Relaxed point defects in Pr2SiTeO4 (Pbcm)

Each is one defect in a periodic cell, named by the atoms that it adds and removes. Nearby atoms may have rearranged, and its site needn't be the most stable one. Unless it was free, the lattice is the bulk crystal's, which may come from another functional.

Si in place of one O atom (O31Pr16Si9Te8, charge +6), loosely relaxed in r2SCAN:
64
Lattice="6.3727 -7.2951 0 -6.3727 -7.2951 0 0 0 -11.3019" pbc="T T T"
Si 0.685 -1.786 -11.278
Pr -2.631 -9.348 -11.168
Si 0.597 -9.121 -11.191
O 1.667 -10.286 -11.043
Si -0.774 -5.187 -10.997
O 4.574 -6.665 -10.902
O 1.604 -3.076 -10.843
O 0.287 -12.644 -10.079
O -0.327 -1.625 -9.99
O -0.407 -9.063 -9.921
O 0.315 -5.223 -9.814
Te 2.701 -8.241 -8.587
Te -2.886 -5.081 -8.585
Te -2.621 -11.382 -8.505
Pr 0.646 -10.808 -8.479
Te -3.504 -7.77 -8.47
Pr 5.609 -7.007 -8.493
Pr 0.72 -3.299 -8.39
Pr -0.342 -7.146 -8.265
O -0.273 -9.143 -6.966
O 0.314 -12.683 -6.937
O 0.349 -5.246 -6.934
O -0.212 -1.573 -6.93
O 1.833 -10.465 -6.127
O 4.598 -6.687 -6.092
O 1.787 -2.969 -6.086
O -1.558 -6.765 -5.982
Si -0.723 -12.803 -5.662
Si 0.8 -9.278 -5.742
Pr -2.384 -9.108 -5.594
Pr 3.975 -9.037 -5.604
Si -0.671 -5.44 -5.65
Pr 2.529 -5.319 -5.628
Si 0.807 -1.74 -5.634
Pr -3.913 -5.42 -5.5
O 1.706 -7.931 -5.434
O -1.671 -11.525 -5.251
O -1.678 -4.207 -5.296
O -4.561 -7.825 -5.164
O -0.171 -9.39 -4.409
O 0.375 -5.567 -4.367
O -0.242 -1.941 -4.371
O 0.268 -12.97 -4.349
Pr 0.928 -7.651 -3.252
Pr -0.764 -11.3 -2.889
Pr -0.652 -3.87 -2.907
Te 2.552 -10.491 -2.829
Pr -5.649 -7.62 -2.813
Te 3.825 -6.837 -2.795
Te 2.551 -3.126 -2.79
Te -2.315 -6.832 -2.7
O 0.224 -12.953 -1.348
O -0.301 -1.978 -1.286
O -0.519 -8.932 -1.181
O 0.168 -5.491 -1.147
Si -0.577 -7.116 -0.827
O -1.679 -11.487 -0.445
O -4.664 -7.869 -0.378
O 1.119 -7.576 -0.316
Pr 3.935 -8.989 -0.166
Pr -4.056 -5.344 -0.248
O -1.825 -4.078 -0.133
Si -0.765 -12.778 -0.034
Pr 2.464 -5.38 -0.006

Si in place of one O atom (O31Pr16Si9Te8, charge -2), loosely relaxed in r2SCAN:
64
Lattice="6.3727 -7.2951 0 -6.3727 -7.2951 0 0 0 -11.3019" pbc="T T T"
Si 0.713 -9.234 -11.251
Pr 2.501 -5.622 -11.224
Pr -2.542 -9.539 -11.057
O 1.816 -10.386 -10.858
O 4.732 -6.814 -10.904
O 1.603 -3.073 -10.91
O 0.309 -12.649 -10.037
O 0.419 -5.203 -9.986
O -0.31 -1.666 -10.012
O -0.239 -9.257 -9.901
Pr -0.632 -7.054 -8.559
Te -2.59 -11.589 -8.45
Te 2.618 -7.891 -8.506
Pr 5.682 -7.032 -8.497
Te -2.499 -4.275 -8.531
Pr 0.723 -3.341 -8.476
Pr 0.825 -10.725 -8.439
Te -3.781 -7.899 -8.437
O 0.281 -12.643 -6.958
O -0.286 -9.024 -6.933
O 0.351 -5.307 -6.944
O -0.307 -1.66 -6.943
O -1.663 -6.713 -6.082
O 1.712 -10.366 -6.019
O 4.658 -6.72 -6.047
O 1.696 -3.062 -6.03
Si -0.732 -12.771 -5.664
Pr -3.876 -5.468 -5.739
Si -0.699 -5.458 -5.683
Si 0.73 -1.8 -5.668
Pr -2.448 -9.077 -5.649
Si 0.733 -9.098 -5.634
Pr 3.891 -9.092 -5.637
Pr 2.447 -5.467 -5.581
O 1.727 -7.845 -5.358
O -1.694 -11.509 -5.282
O -4.677 -7.843 -5.284
O -1.656 -4.179 -5.33
O 0.289 -12.916 -4.384
O 0.288 -5.609 -4.363
O -0.289 -1.928 -4.376
O -0.288 -9.223 -4.341
Te -2.651 -6.513 -3.011
Pr -0.729 -11.268 -2.855
Te -3.721 -10.254 -2.862
Pr -0.665 -3.844 -2.876
Te 2.588 -10.288 -2.843
Pr -5.62 -7.556 -2.835
Te 3.724 -6.737 -2.835
Pr 0.443 -7.531 -2.558
O 0.287 -12.946 -1.345
O -0.197 -9.598 -1.255
O 0.571 -5.253 -1.332
O -0.294 -1.895 -1.344
O -1.742 -11.69 -0.421
O 1.641 -7.93 -0.356
O -4.73 -7.834 -0.405
O -1.542 -4.012 -0.439
Si -1.572 -7.109 -0.09
Pr -3.871 -5.452 -0.135
Si -0.543 -5.261 -0.057
Si -0.686 -12.858 -0.025
Pr 3.906 -9.141 -0.03
Si 0.691 -1.784 -0.023

Si in place of one O atom (O31Pr16Si9Te8, charge -4), loosely relaxed in r2SCAN:
64
Lattice="6.3727 -7.2951 0 -6.3727 -7.2951 0 0 0 -11.3019" pbc="T T T"
Si -0.743 -5.498 -11.299
Pr 3.914 -9.257 -11.221
Pr -4.097 -5.586 -11.028
O 1.661 -10.402 -10.911
O -1.727 -6.73 -10.894
O 1.723 -3.131 -10.86
O -0.145 -8.718 -10.013
O 0.272 -5.327 -10.013
O -0.27 -1.693 -10.044
Si -1.525 -11.487 -9.854
Pr -0.459 -13.909 -8.743
Pr 0.869 -10.54 -8.487
Te -3.79 -7.807 -8.474
Te 2.705 -7.69 -8.548
Pr -0.703 -6.989 -8.469
Te -2.523 -4.17 -8.46
Pr 0.624 -3.294 -8.439
Te -2.84 -11.325 -7.838
O 0.314 -12.486 -6.866
O -0.339 -8.906 -6.895
O 0.272 -5.327 -6.898
O -0.319 -1.647 -6.896
O 1.735 -10.275 -6.028
O -1.752 -6.682 -6.039
O 4.684 -6.684 -5.986
O 1.597 -3.086 -5.911
Pr 3.911 -8.977 -5.654
Si -0.704 -12.759 -5.615
Pr -2.482 -9.092 -5.567
Si 0.707 -9.068 -5.647
Si -0.759 -5.452 -5.634
Pr -3.911 -5.421 -5.646
Si 0.672 -1.8 -5.608
Pr 2.433 -5.441 -5.431
O 1.65 -7.797 -5.281
O -4.686 -7.869 -5.236
O -1.715 -4.19 -5.242
O -1.602 -11.504 -5.078
O 0.366 -12.979 -4.365
O -0.274 -9.235 -4.336
O 0.222 -5.62 -4.317
O -0.342 -1.939 -4.314
Te 3.772 -6.83 -2.983
Pr -0.598 -11.309 -2.852
Te 2.591 -10.387 -2.876
Te -2.553 -6.772 -2.867
Pr -5.586 -7.637 -2.811
Pr 0.721 -7.599 -2.801
Pr -0.755 -3.961 -2.802
Te 2.568 -3.139 -2.821
O 0.417 -13.047 -1.473
O -0.29 -9.303 -1.267
O 0.269 -5.669 -1.294
O -0.251 -2.074 -1.309
O -1.668 -11.876 -0.907
O 1.767 -7.935 -0.501
O -4.63 -7.982 -0.435
O -1.681 -4.237 -0.418
Si -0.704 -13.105 -0.167
O 4.578 -7.066 -0.137
Pr -2.43 -9.123 -0.033
Si 0.753 -9.106 -0.005
Pr 2.584 -5.545 -0.014
Si 0.749 -1.905 -0.008

Si in place of one O atom (O31Pr16Si9Te8, charge +3, atomic moments summing to 0.6 μB), loosely relaxed in r2SCAN:
64
Lattice="6.3727 -7.2951 0 -6.3727 -7.2951 0 0 0 -11.3019" pbc="T T T"
Si 0.608 -1.835 -11.278
Pr 3.86 -9.233 -11.228
Si 0.678 -9 -11.198
Pr -3.991 -5.557 -11.246
Pr 2.539 -5.644 -11.169
O 1.518 -10.356 -10.926
Pr -2.713 -9.604 -10.893
O 4.708 -6.777 -10.911
O 1.481 -3.16 -10.836
O 0.301 -12.652 -9.997
O 0.271 -5.481 -10.041
O -0.386 -1.687 -9.968
O -0.355 -8.855 -9.93
Te -2.593 -4.257 -8.562
Pr 0.687 -10.644 -8.46
Te 2.571 -7.879 -8.469
Te -3.774 -7.787 -8.497
Pr 5.653 -7.014 -8.464
Pr 0.64 -3.353 -8.454
Te -2.594 -11.532 -8.419
Pr -0.665 -7.005 -8.339
O 0.292 -12.59 -6.947
O -0.293 -8.972 -6.905
O 0.288 -5.279 -6.923
O -0.274 -1.645 -6.928
O 4.669 -6.691 -6.051
O 1.727 -10.354 -6.047
O -1.697 -6.689 -5.999
O 1.724 -3.037 -6.027
Pr -2.448 -9.129 -5.657
Pr -3.928 -5.437 -5.745
Pr 2.48 -5.437 -5.676
Si -0.719 -12.746 -5.647
Si 0.743 -9.119 -5.628
Pr 3.914 -9.08 -5.645
Si -0.727 -5.426 -5.628
Si 0.754 -1.779 -5.642
O 1.719 -7.851 -5.255
O -1.685 -11.487 -5.239
O -4.638 -7.829 -5.226
O -1.721 -4.191 -5.241
O 0.312 -12.892 -4.363
O 0.313 -5.569 -4.355
O -0.283 -1.93 -4.357
O -0.258 -9.238 -4.32
Pr -0.67 -11.216 -2.851
Pr 0.893 -7.505 -2.916
Te -2.542 -6.79 -2.889
Pr -0.671 -3.834 -2.874
Te 2.558 -10.374 -2.769
Te -3.695 -10.213 -2.759
Pr -5.745 -7.562 -2.801
Te 3.823 -6.595 -2.835
O 0.622 -5.318 -1.394
O 0.33 -12.93 -1.288
O -0.396 -1.974 -1.278
O -0.495 -8.827 -1.146
Si -1.518 -7.392 -0.76
O -1.648 -11.562 -0.396
O -4.758 -7.917 -0.367
O 1.723 -7.854 -0.383
O -1.678 -4.337 -0.431
Si -0.493 -5.417 -0.183
Si -0.694 -12.821 0

Si in place of one O atom (O31Pr16Si9Te8, charge +1, atomic moments summing to 0.5 μB), loosely relaxed in r2SCAN:
64
Lattice="6.3727 -7.2951 0 -6.3727 -7.2951 0 0 0 -11.3019" pbc="T T T"
Si 0.665 -9.163 -11.289
Pr 3.879 -9.159 -11.289
Si 0.646 -1.798 -11.284
Pr 2.476 -5.67 -11.184
Pr -4.017 -5.435 -11.241
Pr -2.636 -9.625 -11.007
O 4.692 -6.823 -10.885
O 1.515 -3.13 -10.861
O 1.674 -10.369 -10.831
O 0.241 -12.624 -10.001
O -0.338 -8.969 -9.986
O 0.278 -5.395 -10.002
O -0.352 -1.669 -9.972
Pr 0.711 -10.634 -8.453
Te 2.565 -7.88 -8.473
Te -3.758 -7.829 -8.515
Pr 5.647 -7.017 -8.461
Te -2.572 -4.278 -8.52
Pr 0.666 -3.344 -8.461
Te -2.608 -11.551 -8.424
Pr -0.668 -7.013 -8.391
O 0.3 -12.597 -6.948
O -0.289 -8.955 -6.92
O 0.304 -5.316 -6.923
O -0.28 -1.631 -6.934
O 1.714 -10.343 -6.049
O -1.703 -6.692 -5.979
O 4.674 -6.697 -6.048
O 1.706 -3.035 -6.043
Si -0.715 -12.751 -5.651
Pr -2.458 -9.123 -5.665
Pr -3.909 -5.419 -5.715
Si 0.757 -1.761 -5.655
Si 0.734 -9.103 -5.626
Pr 3.915 -9.052 -5.592
Si -0.713 -5.436 -5.626
Pr 2.47 -5.434 -5.594
O -1.692 -11.5 -5.259
O -4.618 -7.816 -5.266
O -1.679 -4.17 -5.274
O 1.703 -7.847 -5.241
O 0.315 -12.901 -4.372
O -0.266 -1.891 -4.366
O -0.292 -9.245 -4.345
O 0.315 -5.587 -4.345
Pr -0.61 -3.81 -2.864
Pr -0.733 -11.242 -2.833
Te 2.59 -10.374 -2.819
Te -3.729 -10.215 -2.831
Pr 0.751 -7.589 -2.798
Pr -5.654 -7.55 -2.798
Te 3.794 -6.739 -2.831
Te -2.522 -6.529 -2.817
O 0.292 -12.927 -1.282
O -0.263 -9.455 -1.295
O 0.573 -5.305 -1.345
O -0.337 -1.899 -1.302
Si -1.711 -7.161 -0.564
O -1.778 -11.685 -0.418
O -4.74 -7.864 -0.362
O 1.622 -7.898 -0.406
O -1.59 -4.073 -0.396
Si -0.559 -5.298 -0.125
Si -0.74 -12.86 -0.004

Si in place of one O atom (O31Pr16Si9Te8, charge +5, atomic moments summing to 0.6 μB), loosely relaxed in r2SCAN:
64
Lattice="6.3727 -7.2951 0 -6.3727 -7.2951 0 0 0 -11.3019" pbc="T T T"
Pr 2.462 -5.419 -11.27
Si 0.677 -1.795 -11.286
Si 0.573 -9.13 -11.193
Pr -2.644 -9.366 -11.101
O 1.648 -10.288 -11.025
Si -0.803 -5.177 -10.963
O 4.612 -6.685 -10.909
O 1.59 -3.092 -10.856
O 0.302 -12.631 -10.068
O -0.341 -1.645 -10
O -0.419 -9.06 -9.91
O 0.357 -5.238 -9.836
Te 2.628 -8.081 -8.598
Te -2.639 -4.631 -8.608
Te -2.602 -11.462 -8.492
Pr 0.689 -10.78 -8.488
Te -3.635 -7.668 -8.507
Pr 5.632 -7.004 -8.494
Pr 0.739 -3.293 -8.391
Pr -0.466 -7.101 -8.281
O -0.273 -9.114 -6.979
O 0.316 -12.668 -6.943
O 0.35 -5.271 -6.913
O -0.22 -1.596 -6.92
O 1.821 -10.46 -6.146
O 4.626 -6.71 -6.077
O 1.776 -3.002 -6.072
O -1.587 -6.759 -5.981
Si -0.711 -12.809 -5.66
Si 0.795 -9.267 -5.748
Pr -2.404 -9.147 -5.655
Pr 3.979 -9.078 -5.627
Pr -3.894 -5.474 -5.629
Si -0.671 -5.452 -5.628
Pr 2.527 -5.368 -5.643
Si 0.8 -1.767 -5.625
O 1.724 -7.944 -5.416
O -1.681 -4.227 -5.256
O -1.672 -11.541 -5.248
O -4.561 -7.849 -5.173
O 0.293 -12.973 -4.36
O -0.188 -9.387 -4.424
O -0.245 -1.955 -4.359
O 0.373 -5.596 -4.349
Pr 0.931 -7.675 -3.231
Pr -0.76 -11.302 -2.884
Pr -0.671 -3.888 -2.857
Te 2.541 -10.493 -2.823
Pr -5.635 -7.62 -2.815
Te 3.826 -6.841 -2.784
Te 2.559 -3.124 -2.785
Te -2.325 -6.834 -2.694
O 0.255 -12.947 -1.333
O -0.309 -1.962 -1.295
O -0.552 -8.954 -1.171
O 0.171 -5.527 -1.133
Si -0.6 -7.11 -0.818
O -1.675 -11.496 -0.432
O -4.666 -7.884 -0.384
O 1.105 -7.6 -0.336
O -1.783 -4.083 -0.308
Pr -4.029 -5.396 -0.154
Pr 3.927 -9.013 -0.129
Si -0.747 -12.778 -0.028

Si in place of one O atom (O31Pr16Si9Te8, charge -1, atomic moments summing to 0.5 μB), loosely relaxed in r2SCAN:
64
Lattice="6.3727 -7.2951 0 -6.3727 -7.2951 0 0 0 -11.3019" pbc="T T T"
Si 0.707 -9.221 -11.273
Pr 2.497 -5.641 -11.213
Pr -2.575 -9.579 -11.044
O 4.727 -6.822 -10.897
O 1.575 -3.102 -10.887
O 1.784 -10.38 -10.834
O 0.285 -12.637 -10.022
O 0.364 -5.285 -9.994
O -0.321 -1.672 -9.999
O -0.272 -9.143 -9.941
Te -3.761 -7.887 -8.472
Te 2.597 -7.892 -8.5
Pr -0.669 -7.034 -8.522
Pr 5.675 -7.031 -8.488
Te -2.531 -4.299 -8.528
Pr 0.701 -3.352 -8.476
Te -2.59 -11.574 -8.443
Pr 0.787 -10.685 -8.448
O 0.3 -12.63 -6.958
O -0.281 -8.984 -6.943
O 0.33 -5.331 -6.948
O -0.288 -1.65 -6.944
O 4.671 -6.716 -6.054
O 1.715 -10.352 -6.043
O -1.686 -6.71 -6.037
O 1.701 -3.06 -6.041
Si -0.717 -12.77 -5.667
Pr -2.444 -9.102 -5.666
Si -0.703 -5.458 -5.667
Pr -3.879 -5.442 -5.7
Si 0.748 -1.788 -5.667
Si 0.738 -9.092 -5.642
Pr 3.906 -9.07 -5.62
Pr 2.458 -5.462 -5.591
O -1.685 -11.512 -5.283
O -4.638 -7.84 -5.278
O 1.724 -7.84 -5.324
O -1.658 -4.179 -5.317
O 0.304 -12.922 -4.384
O -0.286 -9.234 -4.356
O 0.3 -5.604 -4.363
O -0.272 -1.911 -4.376
Pr -0.722 -11.274 -2.853
Te 2.597 -10.317 -2.852
Te -3.712 -10.247 -2.859
Te -2.596 -6.525 -2.889
Pr -0.639 -3.83 -2.878
Pr -5.618 -7.556 -2.82
Te 3.748 -6.746 -2.834
Pr 0.56 -7.564 -2.648
O 0.299 -12.947 -1.318
O -0.178 -9.616 -1.278
O 0.597 -5.236 -1.338
O -0.298 -1.894 -1.332
O -1.757 -11.696 -0.421
O -4.717 -7.857 -0.384
O 1.641 -7.925 -0.379
O -1.554 -4.019 -0.43
Si -1.586 -7.126 -0.347
Si -0.542 -5.262 -0.098
Si -0.701 -12.86 -0.018
Pr 3.901 -9.142 -0.024
Pr -3.92 -5.455 -0.04
Si 0.681 -1.795 -0.007

Si in place of one O atom (O31Pr16Si9Te8, charge -3, atomic moments summing to 0.5 μB), loosely relaxed in r2SCAN:
64
Lattice="6.3727 -7.2951 0 -6.3727 -7.2951 0 0 0 -11.3019" pbc="T T T"
Si 0.749 -9.109 -11.293
Si -0.73 -5.495 -11.298
Pr 3.918 -9.254 -11.232
Pr -4.025 -5.591 -11.141
O 1.651 -10.41 -10.885
O -1.727 -6.724 -10.895
O 1.733 -3.129 -10.863
O -0.146 -8.715 -9.993
O 0.268 -5.319 -10.003
O -0.278 -1.709 -10.042
Si -1.528 -11.488 -9.86
Pr 5.789 -6.668 -8.72
Pr 0.855 -10.508 -8.458
Te -3.819 -7.795 -8.489
Te 2.699 -7.688 -8.535
Pr -0.713 -6.968 -8.468
Te -2.546 -4.168 -8.464
Pr 0.616 -3.306 -8.444
Te -2.84 -11.312 -7.815
O 0.315 -12.515 -6.898
O -0.311 -8.892 -6.912
O 0.267 -5.323 -6.903
O -0.329 -1.663 -6.903
O 1.721 -10.28 -6.023
O -1.753 -6.686 -6.033
O 4.687 -6.689 -5.984
O 1.606 -3.087 -5.925
Si -0.698 -12.761 -5.627
Pr -2.487 -9.083 -5.564
Si 0.71 -9.058 -5.639
Pr 3.911 -8.983 -5.649
Si -0.756 -5.455 -5.633
Pr -3.91 -5.422 -5.632
Si 0.671 -1.807 -5.62
Pr 2.443 -5.438 -5.439
O 1.664 -7.797 -5.268
O -4.687 -7.875 -5.242
O -1.716 -4.195 -5.242
O -1.591 -11.501 -5.09
O 0.369 -12.977 -4.375
O -0.288 -9.215 -4.34
O 0.231 -5.626 -4.318
O -0.341 -1.95 -4.323
Te 3.778 -6.83 -2.976
Pr -0.594 -11.304 -2.86
Te 2.575 -10.385 -2.856
Pr -5.601 -7.651 -2.826
Pr 0.727 -7.602 -2.789
Te -2.563 -6.754 -2.838
Pr -0.75 -3.961 -2.805
Te 2.581 -3.135 -2.831
O 0.443 -13.046 -1.473
O -0.292 -9.296 -1.256
O 0.28 -5.669 -1.289
O -0.251 -2.08 -1.307
O -1.653 -11.873 -0.902
O 1.77 -7.94 -0.485
O -4.636 -7.975 -0.438
O -1.693 -4.251 -0.419
Si -0.672 -13.087 -0.167
O 4.612 -7.051 -0.082
Pr -2.439 -9.116 -0.049
Pr 2.596 -5.553 -0.03
Si 0.748 -1.907 -0.006

Si in place of one Te atom (O32Pr16Si9Te7, charge -2), relaxed in r2SCAN:
64
Lattice="6.3727 -7.2951 0 -6.3727 -7.2951 0 0 0 -11.3019" pbc="T T T"
Pr -2.485 -9.147 -11.28
Pr -3.903 -5.489 -11.285
Pr 3.86 -9.125 -11.138
Pr 2.481 -5.608 -11.133
O 1.68 -10.386 -10.931
O -1.668 -6.732 -10.923
O 4.72 -6.728 -10.939
O 1.696 -3.058 -10.896
O 0.306 -12.6 -10.024
O -0.326 -9.012 -10.044
O 0.287 -5.282 -10.015
O -0.292 -1.671 -10.002
Te -2.554 -11.444 -8.483
Pr 0.796 -10.583 -8.483
Te -3.763 -7.819 -8.482
Si 2.588 -7.846 -8.485
Pr -0.528 -7.044 -8.482
Pr 5.508 -7.001 -8.482
Te -2.544 -4.222 -8.484
Pr 0.733 -3.308 -8.482
O 0.286 -5.281 -6.95
O -0.291 -1.671 -6.961
O 0.304 -12.598 -6.941
O -0.325 -9.01 -6.92
O 1.696 -3.059 -6.065
O 1.681 -10.386 -6.031
O -1.669 -6.732 -6.04
O 4.72 -6.727 -6.026
Pr 3.857 -9.124 -5.827
Pr 2.482 -5.606 -5.83
Si -0.704 -12.75 -5.654
Pr -2.487 -9.147 -5.68
Pr -3.901 -5.49 -5.681
Si -0.72 -5.461 -5.655
Si 0.712 -1.818 -5.659
Si 0.702 -9.139 -5.64
O -1.706 -11.519 -5.271
O -4.692 -7.853 -5.269
O -1.713 -4.223 -5.276
O 1.661 -7.884 -5.235
O 0.309 -12.893 -4.356
O -0.319 -9.277 -4.35
O 0.303 -5.602 -4.371
O -0.306 -1.969 -4.376
Pr -0.742 -11.229 -2.831
Te 2.574 -10.332 -2.83
Pr -5.686 -7.579 -2.831
Pr 0.725 -7.569 -2.831
Te -2.591 -6.68 -2.831
Te 3.768 -6.662 -2.83
Pr -0.73 -3.911 -2.831
Te 2.586 -2.985 -2.83
O 0.31 -12.893 -1.307
O -0.321 -9.275 -1.311
O 0.305 -5.601 -1.291
O -0.306 -1.969 -1.285
O -1.703 -11.519 -0.394
O -4.692 -7.854 -0.396
O 1.66 -7.884 -0.428
O -1.711 -4.223 -0.39
Si -0.703 -12.751 -0.01
Si 0.701 -9.139 -0.023
Si -0.719 -5.462 -0.008
Si 0.712 -1.817 -0.003

Si in place of one Te atom (O32Pr16Si9Te7, charge -1, atomic moments summing to 0.4 μB), relaxed in r2SCAN:
64
Lattice="6.3727 -7.2951 0 -6.3727 -7.2951 0 0 0 -11.3019" pbc="T T T"
Pr 2.477 -5.524 -11.275
Pr 3.877 -9.092 -11.216
O 4.704 -6.725 -10.952
O 1.673 -10.374 -10.922
O -1.683 -6.709 -10.903
O 1.714 -3.061 -10.914
O 0.302 -12.607 -10.02
O -0.338 -9 -10.035
O 0.304 -5.301 -10.017
O -0.279 -1.676 -10.015
Pr 0.718 -10.626 -8.481
Si 2.665 -7.968 -8.488
Te -3.74 -7.859 -8.484
Pr -0.586 -7.039 -8.483
Pr 5.584 -7.04 -8.483
Te 3.749 -4.335 -8.479
Te -2.587 -4.132 -8.481
Pr 0.731 -3.329 -8.482
O -0.278 -1.674 -6.951
O 0.3 -12.608 -6.945
O -0.337 -8.998 -6.93
O 0.306 -5.302 -6.946
O -1.685 -6.709 -6.059
O 1.671 -10.375 -6.039
O 4.697 -6.723 -6.011
O 1.714 -3.059 -6.049
Pr 3.872 -9.093 -5.758
Si -0.711 -12.756 -5.655
Si 0.702 -9.122 -5.651
Pr -3.903 -5.453 -5.662
Si -0.719 -5.455 -5.659
Pr 2.477 -5.512 -5.675
Si 0.723 -1.819 -5.651
Pr -2.482 -9.101 -5.638
O -1.699 -11.511 -5.269
O -4.683 -7.853 -5.261
O -1.705 -4.213 -5.272
O 1.659 -7.864 -5.242
O 0.307 -12.897 -4.36
O -0.317 -9.265 -4.356
O 0.294 -5.598 -4.364
O -0.295 -1.968 -4.366
Pr -0.725 -11.234 -2.831
Te 2.556 -10.364 -2.832
Pr -5.668 -7.584 -2.831
Pr 0.711 -7.579 -2.83
Te -2.584 -6.715 -2.829
Te 3.79 -6.709 -2.828
Pr -0.741 -3.914 -2.832
Te 2.576 -3.053 -2.834
O 0.31 -12.894 -1.303
O -0.318 -9.268 -1.305
O 0.296 -5.597 -1.298
O -0.294 -1.969 -1.297
O -1.699 -11.513 -0.393
O -4.683 -7.855 -0.405
O 1.655 -7.866 -0.426
O -1.704 -4.213 -0.394
Si -0.708 -12.755 -0.008
Pr -2.482 -9.104 -0.024
Si 0.702 -9.124 -0.011
Pr -3.904 -5.455 0
Si -0.718 -5.454 -0.004
Si 0.724 -1.821 -0.012

Si in place of one Pr atom (O32Pr15Si9Te8, charge +1), loosely relaxed in r2SCAN:
64
Lattice="6.3727 -7.2951 0 -6.3727 -7.2951 0 0 0 -11.3019" pbc="T T T"
O 4.638 -6.732 -10.969
O 1.818 -2.984 -10.977
O 1.554 -10.372 -10.889
O -1.496 -6.703 -10.825
O -0.41 -8.87 -10.056
O 0.4 -5.085 -10.147
O 0.263 -12.666 -10.031
O -0.274 -1.712 -10.042
Si -0.872 -7.319 -9.228
Te -3.591 -7.716 -8.573
Te 2.918 -8.63 -8.487
Pr 5.756 -7.115 -8.491
Te 3.662 -4.602 -8.504
Te -2.7 -4.065 -8.486
Pr 0.752 -3.435 -8.457
Pr 0.462 -10.742 -8.446
O -0.231 -1.685 -6.952
O 0.301 -12.667 -6.947
O -0.329 -9.153 -6.896
O 0.33 -5.136 -6.844
O 1.844 -2.977 -6.084
O 1.746 -10.398 -5.963
O 4.658 -6.755 -6.048
O -1.79 -6.657 -5.887
Si -0.736 -12.8 -5.662
Si 0.737 -9.154 -5.657
Pr -2.397 -8.989 -5.666
Si -0.737 -5.45 -5.669
Si 0.795 -1.797 -5.67
Pr -3.891 -5.416 -5.568
Pr 2.428 -5.371 -5.554
Pr 3.941 -9.056 -5.464
O -1.682 -11.528 -5.275
O 1.696 -7.862 -5.33
O -4.65 -7.809 -5.27
O -1.707 -4.185 -5.207
O 0.278 -12.934 -4.358
O -0.217 -1.977 -4.37
O -0.27 -9.249 -4.334
O 0.264 -5.629 -4.333
Pr -0.702 -11.239 -2.876
Pr 0.694 -7.568 -2.881
Pr -0.723 -3.947 -2.878
Te 2.586 -3.117 -2.886
Te 2.542 -10.389 -2.776
Pr -5.64 -7.584 -2.848
Te 3.812 -6.805 -2.841
Te -2.572 -6.757 -2.722
O 0.285 -5.587 -1.367
O 0.275 -12.895 -1.314
O -0.308 -9.216 -1.33
O -0.263 -1.993 -1.326
O -1.692 -11.485 -0.408
O -4.714 -7.814 -0.445
O -1.745 -4.224 -0.428
O 1.679 -7.822 -0.324
Pr -2.533 -9.052 -0.25
Pr 3.934 -9.023 -0.211
Pr 2.463 -5.351 -0.164
Si -0.753 -12.771 -0.026
Si 0.693 -9.081 -0.036
Pr -3.971 -5.382 -0.049
Si -0.654 -5.357 -0.032
Si 0.742 -1.809 -0.023
